Relaxed surfaces of InGeTe2 (R-3m)

Miller indices refer to the conventional cell with roughly a = 4.3 Å, c = 21.3 Å. A slab's termination, or an adsorbate's site, needn't be the most stable one. Unless it was free, the lattice is the bulk crystal's, which may come from another functional.

A (10-14) slab (5 Ge, 5 In and 10 Te atoms), relaxed in r2SCAN+rVV10:
20
Lattice="4.2832 0 0 0 8.5775 0 0 0 26.5609" pbc="T T F"
Te 0 0.005 7.147
Te 0 4.404 7.06
In 2.142 2.195 7.345
Ge 2.142 6.446 7.385
Ge 0 0.027 10.052
Te 2.142 6.503 10.143
In 0 4.286 10.17
Te 2.142 2.099 10.31
Te 0 0.065 13.212
Ge 2.142 2.15 13.28
Te 0 4.235 13.348
In 2.142 6.439 13.28
Te 2.142 2.201 16.251
In 0 0.014 16.39
Te 2.142 6.374 16.418
Ge 0 4.273 16.508
In 2.142 2.104 19.216
Ge 2.142 6.432 19.176
Te 0 4.295 19.414
Te 0 8.473 19.501

A (10-17) slab (14 Ge, 14 In and 28 Te atoms), relaxed in r2SCAN+rVV10:
56
Lattice="4.2832 0 0 0 22.2731 0 0 0 30.6794" pbc="T T F"
In 0 0.075 7.068
Te 2.142 20.191 7.667
Te 0 8.944 7.887
Ge 0 18.074 8.44
Ge 2.142 7.219 8.462
Te 2.142 16.136 8.724
Te 0 4.604 8.777
In 0 14.02 9.471
In 2.142 2.839 9.695
Te 2.142 11.707 10.095
Te 0 0.724 10.165
Ge 2.142 20.847 10.317
Ge 0 9.873 10.465
Te 0 18.945 11.073
Te 2.142 7.639 11.213
In 0 5.604 11.608
In 2.142 16.762 11.738
Te 2.142 3.607 12.538
Te 0 14.691 12.476
Ge 2.142 12.618 12.813
Ge 0 1.494 13.062
Te 2.142 21.836 13.505
Te 0 10.674 13.584
In 0 19.701 14.236
In 2.142 8.636 14.264
Te 0 6.518 14.768
Te 2.142 17.64 14.767
Ge 2.142 4.522 15.34
Ge 0 15.658 15.34
Te 0 2.526 15.911
Te 2.142 13.676 15.912
In 2.142 0.407 16.415
In 0 11.615 16.443
Te 0 20.642 17.096
Te 2.142 9.48 17.175
Ge 0 7.549 17.617
Ge 2.142 18.698 17.866
Te 2.142 5.436 18.141
Te 0 16.625 18.204
In 2.142 14.554 18.941
In 0 3.439 19.071
Te 2.142 1.404 19.466
Te 0 12.371 19.606
Ge 0 21.443 20.214
Ge 2.142 10.47 20.362
Te 0 8.319 20.515
Te 2.142 19.609 20.585
In 2.142 6.204 20.984
In 0 17.296 21.208
Te 0 4.439 21.903
Te 2.142 15.18 21.956
Ge 2.142 1.824 22.217
Ge 0 13.242 22.239
Te 0 0.099 22.792
Te 2.142 11.125 23.012
In 0 8.968 23.612

A (1 0 -1 10) slab (7 Ge, 7 In and 14 Te atoms), relaxed in r2SCAN+rVV10:
28
Lattice="4.2832 0 0 0 14.2124 0 0 0 26.9947" pbc="T T F"
Te 0 2.451 7.212
In 0 7.723 7.9
Ge 2.142 0.853 8.079
Te 0 12.577 8.808
Te 2.142 5.626 8.93
Ge 0 3.758 9.643
In 2.142 11.045 10.064
Te 2.142 1.82 10.691
Te 0 8.99 10.757
Ge 2.142 6.832 11.452
In 0 14.046 11.524
Te 0 5.234 12.527
Te 2.142 12.224 12.718
In 2.142 3.227 13.497
Ge 0 10.333 13.497
Te 2.142 8.442 14.277
Te 0 1.22 14.468
In 0 6.62 15.471
Ge 2.142 13.835 15.542
Te 0 11.676 16.238
Te 2.142 4.634 16.303
In 2.142 9.621 16.931
Ge 0 2.696 17.352
Te 2.142 0.828 18.065
Te 0 8.089 18.186
Ge 2.142 5.601 18.915
In 0 12.943 19.095
Te 0 4.003 19.782

A (10-11) slab (8 Ge, 8 In and 16 Te atoms), relaxed in r2SCAN+rVV10:
32
Lattice="7.4315 0 0 2.4686 8.2029 0 0 0 28.9516" pbc="T T F"
In 7.309 0.023 7.09
Te 2.517 1.473 8.101
Te 3.728 5.581 8.148
Ge 5.877 7.165 8.992
Ge 4.731 3.047 9.104
Te 7.411 4.46 9.913
Te 6.17 0.391 9.983
In 1.18 1.895 10.698
In 2.385 5.971 10.766
Te 4.975 7.449 11.636
Te 3.733 3.342 11.68
Ge 6.303 4.824 12.462
Ge 5.027 0.709 12.661
Te 8.576 6.353 13.55
Te 7.342 2.27 13.558
In 3.698 7.825 14.427
In 2.473 3.736 14.525
Te 3.792 1.088 15.394
Te 5.027 5.208 15.402
Ge 6.107 2.65 16.291
Ge 7.3 6.737 16.49
Te 7.401 0.017 17.271
Te 8.628 4.113 17.316
In 3.787 5.591 18.185
In 2.523 1.464 18.253
Te 4.964 2.968 18.969
Te 6.192 7.101 19.039
Ge 6.404 0.312 19.848
Ge 7.726 4.396 19.959
Te 2.444 5.98 20.804
Te 1.185 1.886 20.85
In 3.825 3.335 21.862

A (11-26) slab (14 Ge, 14 In and 28 Te atoms), relaxed in r2SCAN+rVV10:
56
Lattice="8.5775 0 0 -4.2776 14.2073 0 0 0 27.1312" pbc="T T F"
In 0 0.172 7.081
Ge -0.009 14.115 7.408
Te 2.004 12.315 7.933
Te -2.017 12.36 8.037
Te 4.301 5.033 8.132
Te 0.106 5.07 8.139
Ge 2.207 3.479 9.047
In 4.29 10.268 8.953
Ge -0.02 10.482 9.124
In 6.496 3.464 9.214
Te 2.051 8.268 9.839
Te 4.372 1.16 9.87
Te -2.021 8.292 9.883
Te -0.021 1.262 9.986
Ge 0.055 6.41 10.586
Ge -2.158 13.539 10.733
In 2.24 13.502 10.741
In 4.287 6.425 10.762
Te -0.027 11.624 11.631
Te 2.151 4.441 11.685
Te 4.353 11.644 11.756
Te 6.464 4.51 11.898
Ge -2.089 9.458 12.419
In 2.144 9.613 12.546
In 4.315 2.529 12.651
Ge -0.013 2.576 12.682
Te 2.089 0.634 13.49
Te 4.383 7.772 13.548
Te 6.51 0.664 13.641
Te -0.061 7.733 13.583
Ge 4.335 12.929 14.449
In 0.007 12.976 14.481
In 2.178 5.892 14.585
Ge 6.411 6.047 14.712
Te -2.142 10.995 15.233
Te -0.031 3.862 15.375
Te 2.171 11.064 15.446
Te 4.349 3.882 15.501
In 2.082 2.003 16.39
Ge 6.48 1.967 16.398
In 0.036 9.08 16.369
Ge 4.267 9.095 16.546
Te 0.043 0.036 17.145
Te 6.343 7.214 17.248
Te 4.228 0.138 17.262
Te 2.272 7.237 17.292
In -2.174 12.042 17.917
Ge 4.342 5.024 18.007
Ge 2.115 12.026 18.084
In 0.032 5.237 18.179
Te 4.216 10.435 18.993
Te 0.021 10.472 18.999
Te 6.339 3.145 19.095
Te 2.318 3.19 19.198
Ge 4.331 1.391 19.724
In 0.023 1.126 20.05

A (21-34) slab (8 Ge, 8 In and 16 Te atoms), relaxed in r2SCAN+rVV10:
32
Lattice="7.4315 0 0 2.4686 11.06 0 0 0 23.8664" pbc="T T F"
Te 4.889 2.304 7.119
Te 2.616 7.665 7.147
In 8.596 10.474 7.153
Ge 3.834 5.031 7.526
Te 1.326 0.626 8.368
Te 6.161 6.074 8.523
Ge 4.707 8.674 8.601
In 7.232 3.21 8.688
Ge 3.749 1.685 9.559
In 8.724 7.254 9.767
Te 2.521 4.414 9.866
Te 7.429 9.995 9.983
In 0.114 0.046 11.063
Ge 4.956 5.463 11.249
Te 3.785 8.301 11.206
Te 6.107 2.758 11.337
Te 2.559 1.114 12.529
Ge 6.178 9.468 12.618
Te 7.349 6.631 12.66
In 1.12 3.826 12.804
Te 3.706 4.936 13.883
Te 8.613 10.517 14
In 2.41 7.678 14.1
Ge 4.916 2.187 14.307
In 1.434 0.661 15.179
Ge 6.428 6.257 15.266
Te 4.973 8.857 15.343
Te 7.34 3.246 15.499
Ge 7.301 9.901 16.34
Te 3.776 1.567 16.748
In 2.539 4.457 16.713
Te 8.518 7.267 16.719
